Relaxed surfaces of CaPbBi2Al2Mn4O16 (Pm)

Miller indices refer to the conventional cell with roughly a = 11.5 Å, b = 5.8 Å, c = 5.0 Å, beta = 110.1°. A slab's termination, or an adsorbate's site, needn't be the most stable one. Unless it was free, the lattice is the bulk crystal's, which may come from another functional.

A (100) slab (2 Al, 2 Bi, 1 Ca, 4 Mn, 16 O and 1 Pb atoms, net moment 12 μB), relaxed in r2SCAN+rVV10+U with the first 10 atoms held:
26
Lattice="4.9889 0 0 0 5.8178 0 0 0 24.7706" pbc="T T F"
O 2.584 0 10.601
O 0.053 1.342 10.669
O 2.83 2.909 10.729
O 0.053 4.476 10.669
Ca 0.938 2.909 12.066
Pb 4.04 0 12.734
O 2.101 0 14.024
O 0 1.638 14.01
O 0 4.18 14.01
O 2.39 2.909 14.066
Bi 1.007 2.909 7.625
O 4.092 2.909 8.564
O 4.276 0 8.696
O 1.826 1.34 8.652
O 1.826 4.478 8.652
Al 0.906 0 9.668
Mn 3.474 1.457 9.693
Mn 3.474 4.361 9.693
Mn 1.513 1.468 15.041
Al 4.073 2.909 15.037
Mn 1.513 4.35 15.041
O 3.182 1.563 16.044
O 0.699 2.909 16.043
O 3.182 4.255 16.044
O 0.873 0 16.163
Bi 3.972 0 17.106
